Relaxed structures: Fm-3m CsH(100) on Fddd BaAu2P4(001)

6 cells of CsH(100) on 4 of BaAu2P4(001), with [011] along [010]; the film is strained by −0.4% and −2.7% in the plane and +0.2% along its normal. The learned potential PET-MAD placed the film on the substrate, for up to three pairs of terminations. DFT then relaxed up to 6 Å on each side of the interface, with the rest of the substrate held and the rest of the film rigid, and the same atoms of each slab alone.

The interface (40 Au, 20 Ba, 36 Cs, 36 H and 80 P atoms), relaxed in r2SCAN+rVV10:
212
Lattice="7.1747 5.2573 0 -7.7047 10.5146 0 0 0 57.6" pbc="T T F"
Au -3.839 5.246 6.547
Au 1.675 5.246 6.547
Au -7.691 10.503 6.547
Au -2.178 10.503 6.547
P 1.831 2.926 6.729
P -2.022 8.183 6.729
P 3.492 8.183 6.729
P -0.36 13.44 6.729
P -0.127 2.303 6.751
P -3.98 7.561 6.751
P 1.534 7.561 6.751
P -2.319 12.818 6.751
Ba -1.083 5.254 8.341
Ba 4.431 5.254 8.341
Ba -4.935 10.511 8.341
Ba 0.578 10.511 8.341
P 0.238 1.708 10.094
P 1.428 3.551 10.094
P -3.614 6.966 10.094
P 1.899 6.966 10.094
P -2.424 8.809 10.094
P 3.09 8.809 10.094
P -1.953 12.223 10.094
P -0.763 14.066 10.094
Au -1.923 2.629 10.244
Au -5.775 7.886 10.244
Au -0.262 7.886 10.244
Au -4.114 13.144 10.244
Au -1.096 5.257 11.95
Au 4.418 5.257 11.95
Au -4.948 10.515 11.95
Au 0.566 10.515 11.95
P 0.591 0.924 12.131
P 1.07 4.333 12.131
P -3.261 6.181 12.131
P 2.252 6.182 12.131
P -2.782 9.591 12.131
P 2.731 9.591 12.131
P -1.6 11.439 12.131
P -1.121 14.848 12.131
Ba -1.926 2.629 13.842
Ba 3.587 2.629 13.842
Ba -5.779 7.886 13.842
Ba -0.265 7.886 13.842
P 0.602 4.972 15.553
P 6.115 4.972 15.553
P -2.793 5.542 15.553
P 2.72 5.542 15.553
P -3.251 10.23 15.553
P 2.263 10.23 15.553
P -6.646 10.8 15.553
P -1.132 10.8 15.553
Au 0.831 2.629 15.734
Au -3.022 7.886 15.734
Au 2.492 7.886 15.734
Au -1.361 13.143 15.734
Au -1.926 2.629 17.416
Au 3.587 2.629 17.416
Au -5.779 7.886 17.416
Au -0.265 7.886 17.416
P -2.155 4.972 17.596
P 3.359 4.972 17.596
P -0.036 5.542 17.596
P 5.477 5.542 17.596
P -6.007 10.23 17.596
P -0.494 10.23 17.596
P -3.889 10.8 17.596
P 1.625 10.8 17.596
Ba 0.831 2.629 19.308
Ba -3.022 7.886 19.308
Ba 2.492 7.886 19.308
Ba -1.361 13.143 19.308
P -1.687 4.333 21.019
P 3.827 4.333 21.019
P -0.505 6.181 21.019
P 5.009 6.182 21.019
P -5.539 9.591 21.019
P -0.025 9.591 21.019
P -4.357 11.439 21.019
P 1.157 11.439 21.019
Au 0 0 21.2
Au -3.852 5.257 21.2
Au 1.661 5.257 21.2
Au -2.191 10.515 21.2
Au 0.831 2.629 22.881
Au -3.022 7.886 22.881
Au 2.492 7.886 22.881
Au -1.361 13.143 22.881
P -1.335 3.553 23.062
P 4.178 3.553 23.062
P -0.856 6.962 23.062
P 4.657 6.962 23.062
P -5.188 8.81 23.062
P 0.326 8.81 23.062
P -4.708 12.219 23.062
P 0.805 12.219 23.062
Ba 0 0 24.773
Ba -3.852 5.257 24.773
Ba 1.661 5.257 24.773
Ba -2.191 10.515 24.773
P 2.528 2.344 26.485
P -0.867 2.914 26.485
P -1.324 7.601 26.485
P 4.189 7.601 26.485
P -4.719 8.171 26.485
P 0.794 8.171 26.485
P 0.337 12.858 26.485
P -3.058 13.428 26.485
Au -1.096 5.257 26.665
Au 4.418 5.257 26.665
Au -4.948 10.515 26.665
Au 0.566 10.515 26.665
Au 1.489 5.289 28.349
Au -2.271 10.575 28.324
Au -3.751 5.179 28.404
Au -7.628 10.418 28.43
P -0.105 2.229 28.508
P 1.937 3.001 28.489
P -3.932 7.497 28.492
P 1.392 7.619 28.525
P -1.894 8.277 28.467
P 3.544 8.107 28.558
P -2.45 12.902 28.553
P -0.29 13.335 28.578
Ba 0.444 10.174 30.277
Ba 4.024 5.305 30.404
Ba -4.777 11.19 30.468
Ba -1.024 6.258 30.721
P -0.384 2.634 30.804
P -4.194 7.809 30.759
Au 0.762 13.767 31.318
Au -2.5 3.468 31.45
P -2.648 9.071 31.511
P 1.066 4.01 31.562
P -2.583 12.967 32.01
P 1.756 7.377 32.09
P -1.235 14.531 32.294
P 2.687 9.33 32.577
Au 3.019 3.047 32.843
Au 0.189 6.982 33.826
H 3.101 9.208 33.965
Cs -0.617 10.377 34.108
H 2.287 3.07 34.391
Cs -3.758 7.348 34.521
Cs -0.67 3.498 34.685
Cs -6.026 10.491 34.765
Cs 3.365 6.056 34.901
H -0.836 6.662 35.074
H 0.604 12.78 35.404
H -3.116 10.315 35.497
H 6.123 5.984 35.616
Cs -2.211 13.429 35.645
H 2.761 6.277 38.036
H -0.852 3.775 38.167
Cs -0.343 6.851 38.156
H -3.399 7.101 38.288
Cs 2.185 3.201 38.367
Cs 3.222 9.393 38.361
H 0.227 9.834 38.405
Cs -2.888 10.193 38.398
H -5.973 10.733 38.354
Cs 0.736 12.901 38.379
Cs 5.872 5.944 38.493
H -2.469 13.381 38.556
H 2.23 3.261 41.509
Cs -0.848 3.699 41.509
H 5.817 5.889 41.509
Cs 2.74 6.327 41.509
H -0.338 6.765 41.509
Cs -3.416 7.204 41.509
H 3.249 9.394 41.509
Cs 0.171 9.832 41.509
H -2.906 10.27 41.509
Cs -5.984 10.708 41.509
H 0.681 12.899 41.509
Cs -2.397 13.337 41.509
Cs 2.23 3.261 44.672
H -0.848 3.699 44.672
Cs 5.817 5.889 44.672
H 2.74 6.327 44.672
Cs -0.338 6.765 44.672
H -3.416 7.204 44.672
Cs 3.249 9.394 44.672
H 0.171 9.832 44.672
Cs -2.906 10.27 44.672
H -5.984 10.708 44.672
Cs 0.681 12.899 44.672
H -2.397 13.337 44.672
Cs -0.836 3.707 47.842
Cs 2.752 6.336 47.842
Cs -3.404 7.212 47.842
Cs 0.183 9.841 47.842
Cs -5.972 10.717 47.842
Cs -2.385 13.345 47.842
H 2.223 3.259 47.853
H 5.81 5.887 47.853
H -0.345 6.763 47.853
H 3.242 9.392 47.853
H -2.914 10.268 47.853
H 0.674 12.897 47.853
H -0.852 3.692 50.935
H 2.736 6.32 50.935
H -3.42 7.197 50.935
H 0.167 9.825 50.935
H -5.988 10.701 50.935
H -2.401 13.33 50.935
Cs 2.231 3.258 51
Cs 5.818 5.887 51
Cs -0.338 6.763 51
Cs 3.25 9.392 51
Cs -2.906 10.268 51
Cs 0.681 12.897 51

The strained slab of Fm-3m CsH(100) alone (36 Cs and 36 H atoms), relaxed in r2SCAN+rVV10:
72
Lattice="7.1747 5.2573 0 -7.7047 10.5146 0 0 0 30.24" pbc="T T F"
Cs -0.887 3.718 7.224
Cs 2.701 6.336 7.224
Cs -3.45 7.222 7.243
Cs 0.141 9.843 7.195
Cs -6.027 10.731 7.163
Cs -2.438 13.363 7.249
H 2.176 3.265 7.333
H 5.761 5.913 7.309
H -0.392 6.781 7.338
H 3.196 9.403 7.335
H -2.953 10.285 7.309
H 0.627 12.912 7.312
H -6.011 10.724 10.343
Cs 2.211 3.274 10.417
H -0.877 3.714 10.375
Cs 5.806 5.907 10.407
H 2.718 6.335 10.367
Cs -0.35 6.784 10.427
H -3.443 7.218 10.386
Cs 3.231 9.4 10.413
H 0.144 9.853 10.362
Cs -2.924 10.294 10.401
Cs 0.66 12.918 10.403
H -2.427 13.359 10.375
H 2.213 3.281 13.586
Cs -0.864 3.72 13.586
H 5.801 5.91 13.586
Cs 2.723 6.348 13.586
H -0.355 6.786 13.586
Cs -3.433 7.224 13.586
H 3.232 9.415 13.586
Cs 0.155 9.853 13.586
H -2.923 10.291 13.586
Cs -6.001 10.729 13.586
H 0.664 12.92 13.586
Cs -2.414 13.358 13.586
Cs 2.213 3.281 16.748
H -0.864 3.72 16.748
Cs 5.801 5.91 16.748
H 2.723 6.348 16.748
Cs -0.355 6.786 16.748
H -3.433 7.224 16.748
Cs 3.232 9.415 16.748
H 0.155 9.853 16.748
Cs -2.923 10.291 16.748
H -6.001 10.729 16.748
Cs 0.664 12.92 16.748
H -2.414 13.358 16.748
H 2.206 3.279 19.93
Cs -0.853 3.728 19.919
H 5.793 5.908 19.93
Cs 2.735 6.357 19.919
H -0.362 6.784 19.93
Cs -3.421 7.233 19.919
H 3.225 9.413 19.93
Cs 0.167 9.862 19.919
H -2.93 10.289 19.93
Cs -5.989 10.738 19.919
H 0.657 12.918 19.93
Cs -2.402 13.366 19.919
H -0.868 3.713 23.011
H 2.719 6.341 23.011
H -3.437 7.218 23.011
H 0.151 9.846 23.011
H -6.005 10.722 23.011
H -2.418 13.351 23.011
Cs 2.214 3.279 23.077
Cs 5.801 5.908 23.077
Cs -0.354 6.784 23.077
Cs 3.233 9.413 23.077
Cs -2.923 10.289 23.077
Cs 0.665 12.918 23.077
